SrCdAsI (Pmm2)

The formula and the starting structure were drawn at random, so another structure may well be more stable.

PBEsol: plane-wave DFT (VASP), gave the structure
PBEsol0: hybrid DFT (PySCF), at the PBEsol geometry
SevenNet-l3i5+D3(BJ): machine-learned potential, relaxed for itself
PBE+D3(BJ): plane-wave DFT (Quantum ESPRESSO), relaxed for itself

Computing times, on virtual CPUs of a shared server
Method | k-points | One run
PBEsol (VASP) | 7×6×5 | not given
PBE+D3(BJ) (Quantum ESPRESSO) | 7×6×5 | 3.2 min on 1 CPU
PBEsol0 (PySCF) | 4×3×3 | not given
SevenNet-l3i5+D3(BJ) | n/a | under 1 s on 1 CPU
One run is the wall time to compute the 4-atom cell from scratch, at fixed geometry with those k-points, plus any analysis of its bands, orbitals and charges, which differs between methods.

Spin-orbit coupling is left out of the properties listed below, though the crystal holds I. The formation energy's elemental references include the I2 molecule.

The crystal is orthorhombic (Pmm2). Its primitive cell in JSON:
{"lattice_angstrom": [[4.6288, 0.0, 0.0], [0.0, 5.1693, 0.0], [0.0, 0.0, 6.7863]], "species": ["As", "Sr", "Cd", "I"], "fractional": [[0.0, 0.5, 0.7115], [0.0, 0.0, 0.4922], [0.5, 0.5, 0.868], [0.5, 0.0, 0.1644]]}

Sr has 2 As at 2.98 and 2 I at 3.21 Å.

Band gap (eV): PBEsol gives 0.82, PBEsol0 gives 2.16, PBE+D3(BJ) gives 0.91
Formation energy (eV/atom): PBEsol gives −0.728, SevenNet-l3i5+D3(BJ) gives −0.764, PBE+D3(BJ) gives −0.752
Volume per atom (Å³): PBEsol gives 40.59, SevenNet-l3i5+D3(BJ) gives 39.72, PBE+D3(BJ) gives 41.03
Harmonic-mean electron mass (m_e): PBEsol gives 0.202, PBE+D3(BJ) gives 0.213
Highest TO phonon at Γ (cm⁻¹): PBEsol gives 235, SevenNet-l3i5+D3(BJ) gives 212

In PBEsol the gap is indirect; the valence edge is mainly As p. TASK in the program GPAW has no result, as it didn't converge within the allowed steps.

At 0 K, PBEsol finds it unstable against strain.